Relaxed crystal structures

Pd4Se (Cmcm), relaxed in r2SCAN:
{"group": "Cmcm", "cell": {"a": 3.954, "b": 22.535, "c": 3.93}, "sites": [["Pd", "4c", 0, 0.045, 0.25], ["Pd", "4c", 0, 0.458, 0.25], ["Pd", "4c", 0, 0.8691, 0.25], ["Pd", "4c", 0, 0.6313, 0.25], ["Se", "4c", 0, 0.1959, 0.25]]}

Pd4Te (Cmcm), relaxed in r2SCAN:
{"group": "Cmcm", "cell": {"a": 3.985, "b": 23.603, "c": 3.971}, "sites": [["Pd", "4c", 0, 0.0422, 0.25], ["Pd", "4c", 0, 0.4601, 0.25], ["Pd", "4c", 0, 0.8763, 0.25], ["Pd", "4c", 0, 0.6237, 0.25], ["Te", "4c", 0, 0.1949, 0.25]]}

Ru2Pd2Pt (P-3m1), relaxed in r2SCAN:
{"group": "P-3m1", "cell": {"a": 2.74, "c": 22.193}, "sites": [["Pt", "2d", "1/3", "2/3", 0.0538], ["Ru", "2c", 0, 0, 0.1547], ["Ru", "2d", "1/3", "2/3", 0.2453], ["Pd", "2c", 0, 0, 0.3446], ["Pd", "2d", "2/3", "1/3", 0.4481]]}

ReRhPd2Pt (P-3m1), relaxed in r2SCAN:
{"group": "P-3m1", "cell": {"a": 2.764, "c": 22.234}, "sites": [["Pt", "2d", "1/3", "2/3", 0.0539], ["Re", "2c", 0, 0, 0.1526], ["Rh", "2d", "1/3", "2/3", 0.2449], ["Pd", "2c", 0, 0, 0.3465], ["Pd", "2d", "2/3", "1/3", 0.4489]]}

Pd3PtSe (Cmcm), relaxed in r2SCAN:
{"group": "Cmcm", "cell": {"a": 3.986, "b": 22.64, "c": 3.887}, "sites": [["Pd", "4c", 0, 0.046, 0.25], ["Pt", "4c", 0, 0.4592, 0.25], ["Pd", "4c", 0, 0.8684, 0.25], ["Pd", "4c", 0, 0.6309, 0.25], ["Se", "4c", 0, 0.1969, 0.25]]}

Pd2Pt2Se (Cmcm), relaxed in r2SCAN:
{"group": "Cmcm", "cell": {"a": 3.925, "b": 23.218, "c": 3.9}, "sites": [["Pd", "4c", 0, 0.0454, 0.25], ["Pd", "4c", 0, 0.4596, 0.25], ["Pt", "4c", 0, 0.8699, 0.25], ["Pt", "4c", 0, 0.6296, 0.25], ["Se", "4c", 0, 0.195, 0.25]]}

Pd4S (Cmcm), relaxed in r2SCAN:
{"group": "Cmcm", "cell": {"a": 3.944, "b": 21.644, "c": 3.925}, "sites": [["Pd", "4c", 0, 0.0468, 0.25], ["Pd", "4c", 0, 0.4563, 0.25], ["Pd", "4c", 0, 0.8631, 0.25], ["Pd", "4c", 0, 0.6378, 0.25], ["S", "4c", 0, 0.1949, 0.25]]}
